Relaxed surfaces of Sc5Te6 (C2/m)

Miller indices refer to the conventional cell with roughly a = 7.2 Å, b = 12.4 Å, c = 7.2 Å, beta = 109.6°. A slab's termination, or an adsorbate's site, needn't be the most stable one. Unless it was free, the lattice is the bulk crystal's, which may come from another functional.

A (10-1) slab (20 Sc and 24 Te atoms), relaxed in r2SCAN+rVV10:
44
Lattice="8.2291 0 0 0 12.3211 0 0 0 23.7517" pbc="T T F"
Te 8.228 0 7.104
Te 4.162 0 7.305
Te 0.057 4.072 7.31
Te 4.091 4.056 7.34
Te 0.057 8.249 7.31
Te 4.091 8.265 7.34
Sc 2.065 2.015 7.778
Sc 6.208 2.079 7.77
Sc 2.076 6.161 7.76
Sc 6.208 10.242 7.77
Sc 2.065 10.306 7.778
Sc 0.012 4.128 10.24
Sc 0.012 8.193 10.24
Sc 4.16 0 10.338
Sc 4.133 4.066 10.298
Sc 4.133 8.255 10.298
Te 6.171 6.161 10.352
Te 2.03 1.994 10.55
Te 6.248 2.009 10.54
Te 2.03 10.327 10.55
Te 6.248 10.312 10.54
Te 2.085 6.161 10.569
Te 0.003 0 13.182
Te 0.058 4.167 13.202
Te 4.069 4.152 13.211
Te 0.058 8.154 13.202
Te 4.069 8.169 13.211
Te 4.146 0 13.399
Sc 6.157 6.161 13.414
Sc 2.076 2.032 13.512
Sc 6.184 2.094 13.454
Sc 6.184 10.227 13.454
Sc 2.076 10.289 13.512
Sc 0.012 0 15.991
Sc 0.023 4.145 15.974
Sc 4.109 4.081 15.982
Sc 0.023 8.176 15.974
Sc 4.109 8.24 15.982
Te 2.03 2.088 16.441
Te 6.225 2.105 16.412
Te 6.155 6.161 16.446
Te 2.03 10.233 16.441
Te 6.225 10.216 16.412
Te 2.089 6.161 16.647

A (10-1) slab with Sc3Te6 beyond the crystal's formula (38 Sc and 48 Te atoms), relaxed in r2SCAN+rVV10:
86
Lattice="12.3211 0 0 0 16.4583 0 0 0 23.7517" pbc="T T F"
Te 0 8.232 7.057
Te 0 16.435 7.095
Te 0 12.323 7.321
Te 4.083 16.398 7.335
Te 8.238 16.398 7.335
Te 0 4.067 7.369
Te 3.958 4.08 7.357
Te 8.363 4.08 7.357
Te 4 8.223 7.358
Te 8.321 8.223 7.358
Te 4.054 12.368 7.357
Te 8.267 12.368 7.357
Sc 2.053 6.18 7.732
Sc 10.268 6.18 7.732
Sc 2.057 10.245 7.746
Sc 10.264 10.245 7.746
Sc 2.067 1.999 7.768
Sc 10.254 1.999 7.768
Sc 2.031 14.401 7.793
Sc 6.161 14.38 7.779
Sc 10.29 14.401 7.793
Sc 4.115 4.127 10.235
Sc 8.206 4.127 10.235
Te 6.161 6.142 10.241
Sc 4.166 8.19 10.222
Sc 8.155 8.19 10.222
Te 6.161 2.046 10.317
Te 6.161 10.294 10.331
Sc 4.075 12.333 10.307
Sc 8.246 12.333 10.307
Sc 4.114 16.441 10.271
Sc 8.207 16.441 10.271
Sc 0 4.063 10.403
Sc 0 12.337 10.379
Te 1.998 6.193 10.518
Te 10.323 6.193 10.518
Te 2.015 10.219 10.524
Te 10.306 10.219 10.524
Te 2.023 2.001 10.561
Te 10.298 2.001 10.561
Te 1.989 14.443 10.57
Te 6.161 14.38 10.592
Te 10.332 14.443 10.57
Te 4.138 4.141 13.19
Te 8.183 4.141 13.19
Te 0 8.22 13.16
Te 4.172 8.157 13.182
Te 8.149 8.157 13.182
Te 4.145 12.38 13.228
Te 8.176 12.38 13.228
Te 4.162 16.406 13.234
Te 8.159 16.406 13.234
Sc 6.161 2.078 13.349
Te 0 4.096 13.435
Sc 2.086 10.267 13.445
Sc 6.161 10.262 13.373
Sc 10.236 10.267 13.445
Te 0 12.305 13.421
Te 0 0 13.511
Sc 2.045 2.015 13.516
Sc 10.276 2.015 13.516
Sc 2.047 6.159 13.481
Sc 10.274 6.159 13.481
Sc 1.994 14.41 13.53
Sc 10.327 14.41 13.53
Sc 4.094 4.143 15.983
Sc 8.227 4.143 15.983
Sc 0 8.22 15.973
Sc 4.129 8.199 15.959
Sc 8.192 8.199 15.959
Sc 4.103 12.354 16.006
Sc 8.218 12.354 16.006
Sc 4.107 16.419 16.019
Sc 8.214 16.419 16.019
Te 2.203 2.062 16.395
Te 6.161 2.074 16.382
Te 10.118 2.062 16.395
Te 2.078 6.202 16.416
Te 10.243 6.202 16.416
Te 2.107 10.232 16.394
Te 10.214 10.232 16.394
Te 6.161 10.277 16.43
Te 2.16 14.377 16.394
Te 10.161 14.377 16.394
Te 6.161 6.165 16.657
Te 6.161 14.368 16.695

A (10-1) slab with Sc3Te6 beyond the crystal's formula (18 Sc and 24 Te atoms), relaxed in r2SCAN+rVV10:
42
Lattice="8.2291 0 0 0 12.3211 0 0 0 23.7517" pbc="T T F"
Te 0.015 0 7.033
Te 4.134 0 7.377
Te 0.01 4.011 7.382
Te 4.135 3.956 7.369
Te 0.01 8.31 7.382
Te 4.135 8.365 7.369
Sc 2.036 2.057 7.74
Sc 6.225 2.053 7.74
Sc 2.036 10.264 7.74
Sc 6.225 10.268 7.74
Sc 4.101 4.117 10.232
Sc 0.045 4.155 10.245
Sc 0.045 8.166 10.245
Sc 4.101 8.204 10.232
Te 2.084 6.161 10.273
Te 6.174 6.161 10.307
Sc 4.125 0 10.434
Te 2.025 1.996 10.537
Te 6.219 2.026 10.546
Te 2.025 10.325 10.537
Te 6.219 10.295 10.546
Te 4.098 4.134 13.206
Te 0.062 4.164 13.214
Te 0.062 8.157 13.214
Te 4.098 8.187 13.206
Sc 6.191 6.161 13.317
Te 4.142 0 13.445
Te 0.003 0 13.479
Sc 2.043 2.006 13.507
Sc 6.215 2.044 13.519
Sc 2.043 10.315 13.507
Sc 6.215 10.277 13.519
Sc 0.051 4.104 16.012
Sc 4.092 4.107 16.012
Sc 0.051 8.217 16.012
Sc 4.092 8.214 16.012
Te 2.078 2.15 16.369
Te 6.182 2.205 16.383
Te 6.182 6.161 16.375
Te 6.182 10.116 16.383
Te 2.078 10.171 16.369
Te 2.073 6.161 16.719

A (10-1) slab with Sc4Te6 beyond the crystal's formula (44 Sc and 54 Te atoms), relaxed in r2SCAN+rVV10:
98
Lattice="8.2291 0 0 0 24.6421 0 0 0 26.666" pbc="T T F"
Te 8.195 12.207 6.983
Te 4.224 0.204 7.322
Te 0.117 3.882 7.289
Te 4.232 4.512 7.296
Te 4.099 12.223 7.253
Te 8.191 8.158 7.377
Te 4.036 8.251 7.416
Te 4.114 16.222 7.356
Te 8.217 16.245 7.359
Sc 1.985 10.218 7.74
Sc 6.159 10.195 7.726
Sc 2.03 14.292 7.659
Sc 6.181 14.289 7.668
Sc 2.504 2.386 7.864
Sc 5.909 2.403 7.868
Sc 1.995 6.177 7.86
Te 2.076 18.546 10.092
Sc 0.082 4.138 10.242
Te 6.192 18.518 10.236
Sc 4.098 4.089 10.288
Sc 0.003 8.186 10.349
Sc 4.13 12.263 10.308
Sc 4.1 16.442 10.254
Sc 0.046 16.474 10.25
Te 6.203 22.514 10.256
Te 2.08 22.552 10.251
Sc 4.169 24.616 10.27
Te 6.181 6.162 10.414
Sc 4.114 8.236 10.386
Te 2.031 14.311 10.438
Te 1.995 10.321 10.506
Te 6.242 10.306 10.489
Te 6.212 14.337 10.451
Te 2.015 1.955 10.556
Te 6.266 2.027 10.573
Sc 4.115 20.517 10.65
Te 2.075 6.188 10.684
Sc 0.051 20.52 10.661
Te 0.046 4.143 13.23
Te 4.083 4.163 13.235
Sc 2.051 22.602 13.189
Sc 6.219 22.556 13.209
Sc 6.184 10.241 13.329
Te 0.008 12.318 13.346
Te 4.142 12.324 13.32
Sc 2.073 14.355 13.301
Sc 6.196 14.401 13.337
Te 0.059 16.462 13.275
Te 4.102 16.462 13.253
Sc 6.198 18.462 13.265
Te 4.147 24.62 13.273
Te 0.004 0.022 13.392
Sc 6.182 6.18 13.401
Te 0.049 8.18 13.413
Te 4.092 8.18 13.391
Sc 2.078 10.287 13.365
Te 0.067 20.479 13.431
Te 4.105 20.499 13.436
Sc 2.1 2.04 13.477
Sc 6.161 2.086 13.457
Sc 0.036 4.125 16.016
Sc 4.1 4.122 16.005
Te 2.076 18.454 15.982
Te 6.115 22.615 16.093
Te 2.136 22.687 16.11
Te 2.12 10.331 16.228
Te 6.168 10.305 16.215
Te 2.156 14.321 16.16
Te 6.138 14.337 16.177
Sc 0.037 16.406 16.28
Sc 4.148 16.456 16.317
Te 6.199 18.48 16.252
Sc 8.211 0.027 16.396
Te 2.071 2.09 16.415
Te 6.177 2.128 16.41
Te 6.188 6.124 16.43
Sc 0.051 8.2 16.412
Sc 4.105 8.168 16.416
Sc 0.021 12.379 16.358
Sc 4.069 20.504 16.424
Sc 0.053 20.553 16.378
Te 2.075 6.096 16.574
Sc 2.156 18.465 18.806
Sc 6.471 22.239 18.798
Sc 1.647 22.256 18.802
Sc 2.166 14.424 18.926
Sc 6.221 14.447 18.94
Sc 2.121 10.35 19.007
Sc 6.199 10.353 18.998
Te 0.115 16.391 19.25
Te 0.037 8.42 19.31
Te 4.163 8.397 19.307
Te 4.189 16.484 19.289
Te 8.156 24.438 19.344
Te 0.052 12.419 19.413
Te 8.148 20.13 19.37
Te 4.034 20.761 19.377
Te 4.185 12.435 19.683

A (10-1) slab with ScTe4 beyond the crystal's formula (36 Sc and 46 Te atoms), relaxed in r2SCAN+rVV10:
82
Lattice="8.2291 0 0 0 24.6421 0 0 0 23.7517" pbc="T T F"
Te 8.178 12.346 7.132
Te 0.075 4.107 7.28
Te 4.019 4.275 7.31
Te 4.047 8.33 7.331
Te 8.222 8.306 7.299
Te 4.102 12.343 7.328
Te 4.849 24.623 7.261
Te 4.043 16.339 7.44
Te 4.013 20.352 7.44
Te 8.2 16.374 7.501
Te 0.068 20.505 7.489
Sc 6.048 2.526 7.674
Sc 2.003 6.213 7.682
Sc 2.014 10.338 7.784
Sc 6.155 10.286 7.777
Sc 6.146 14.376 7.849
Sc 6.052 22.1 7.753
Sc 2.002 14.335 7.86
Sc 2.005 18.421 7.853
Sc 4.12 0.016 10.148
Sc 0.067 4.132 10.127
Sc 4.091 4.114 10.189
Sc 8.212 8.218 10.225
Te 2.072 2.028 10.311
Sc 4.144 8.279 10.279
Sc 4.075 20.54 10.305
Te 6.236 2.066 10.425
Te 6.178 6.182 10.357
Sc 4.128 12.305 10.352
Sc 4.121 16.333 10.385
Sc 0.053 20.515 10.375
Te 2.068 22.622 10.411
Te 2.073 6.209 10.502
Sc 8.202 16.42 10.464
Te 6.217 22.594 10.491
Te 2.014 10.322 10.559
Te 6.242 10.333 10.552
Te 2.004 14.296 10.643
Te 6.228 14.289 10.623
Te 6.147 18.455 10.58
Te 2.072 18.432 10.684
Te 0.016 0.05 13.068
Te 0.084 4.185 13.109
Te 4.089 4.192 13.129
Te 4.17 0.027 13.172
Te 4.075 8.148 13.2
Te 0.074 8.159 13.192
Te 0.015 12.272 13.25
Sc 2.115 2.061 13.288
Te 4.081 16.416 13.327
Te 0.019 20.501 13.341
Te 4.099 20.529 13.26
Sc 6.195 2.148 13.367
Sc 6.188 6.176 13.399
Te 4.138 12.3 13.395
Te 0.016 16.453 13.441
Sc 2.034 22.609 13.377
Sc 6.241 22.584 13.447
Sc 6.173 10.203 13.472
Sc 2.105 10.264 13.527
Sc 2.021 14.35 13.624
Sc 6.226 14.367 13.563
Sc 6.197 18.466 13.604
Sc 0.083 0.061 15.898
Sc 0.086 4.146 15.891
Sc 4.171 4.106 15.903
Sc 0.073 8.144 15.968
Sc 4.161 8.196 15.975
Sc 4.265 21.024 15.999
Sc 0.085 12.268 16.07
Sc 4.268 15.955 16.078
Te 2.116 2.108 16.25
Te 6.274 2.143 16.311
Te 2.02 22.619 16.263
Te 6.303 22.772 16.311
Te 6.214 6.139 16.423
Te 6.269 10.152 16.421
Te 6.298 14.206 16.441
Te 2.094 10.175 16.453
Te 2.012 14.375 16.472
Te 5.467 18.5 16.491
Te 2.139 6.136 16.619

A (10-1) slab with Te2 beyond the crystal's formula (40 Sc and 50 Te atoms), relaxed in r2SCAN+rVV10:
90
Lattice="12.3211 0 0 0 16.4583 0 0 0 29.4798" pbc="T T F"
Te 3.984 4.327 7.391
Te 6.223 1.992 10.026
Sc 4.049 4.088 9.952
Te 6.162 10.288 9.99
Te 2.037 1.93 10.22
Te 10.254 2 10.184
Te 10.217 6.199 10.242
Te 2.075 10.247 10.213
Te 10.246 10.254 10.204
Te 6.162 14.342 10.187
Te 2.113 14.408 10.215
Te 10.22 14.39 10.203
Te 6.195 6.175 10.271
Te 2.048 6.261 10.332
Sc 4.152 -0.001 10.604
Sc 8.233 4.06 10.602
Sc 4.124 8.233 10.625
Sc 8.203 8.246 10.647
Sc 4.082 12.297 10.637
Sc 8.234 12.303 10.64
Sc 8.2 16.444 10.62
Sc 12.296 16.402 10.606
Sc 12.307 8.228 10.66
Sc 10.281 2.038 13.109
Sc 2.036 2.054 13.131
Sc 2.024 10.288 13.148
Sc 10.284 10.302 13.144
Te -0.001 4.118 13.188
Te 4.124 4.076 13.214
Sc 10.236 6.164 13.201
Te -0.001 12.353 13.207
Sc 2.097 14.37 13.17
Sc 6.166 14.363 13.223
Sc 10.215 14.368 13.171
Sc 6.163 6.134 13.278
Sc 2.074 6.161 13.262
Te 4.163 0.025 13.382
Te 8.16 0.021 13.395
Te 8.173 4.047 13.376
Te 4.155 8.26 13.416
Te 8.154 8.27 13.42
Te 4.16 12.268 13.405
Te 8.153 12.267 13.409
Te 0 16.424 13.414
Te 12.311 8.222 13.477
Te 6.17 2.046 16.003
Te 2.005 2.008 16.063
Te 10.327 1.999 16.06
Te 10.309 6.221 16.104
Te 1.998 10.243 16.098
Te 10.322 10.247 16.085
Te 6.161 10.303 16.066
Te 2.001 14.459 16.075
Te 10.329 14.46 16.071
Sc 4.087 4.107 16.218
Sc 12.319 4.135 16.202
Sc 8.245 4.104 16.279
Te 2.037 6.193 16.265
Te 6.162 6.15 16.292
Sc 4.125 8.215 16.349
Sc 4.064 12.356 16.309
Sc 8.267 12.359 16.309
Sc 12.315 12.363 16.256
Te 6.161 14.374 16.272
Sc 4.137 16.439 16.332
Sc 8.198 16.424 16.336
Sc 8.201 8.23 16.37
Sc 6.175 2.04 18.82
Sc 10.279 2.022 18.832
Sc 2.079 14.429 18.843
Sc 10.248 14.424 18.84
Sc 2.036 2.035 18.854
Sc 10.249 6.208 18.878
Sc 2.008 10.269 18.875
Sc 6.186 10.324 18.874
Sc 10.281 10.283 18.86
Te 4.113 4.007 19.147
Te 8.265 4.069 19.237
Te 12.287 4.093 19.209
Te 4.085 0.021 19.267
Te 8.236 0.014 19.276
Te 4.123 8.338 19.26
Te 8.227 8.268 19.296
Te 4.048 12.319 19.265
Te 8.261 12.337 19.276
Te 12.319 12.384 19.293
Sc 2.112 6.18 19.528
Te 12.258 8.276 19.453
Te 12.32 16.438 19.49
Te 2.177 5.941 22.088
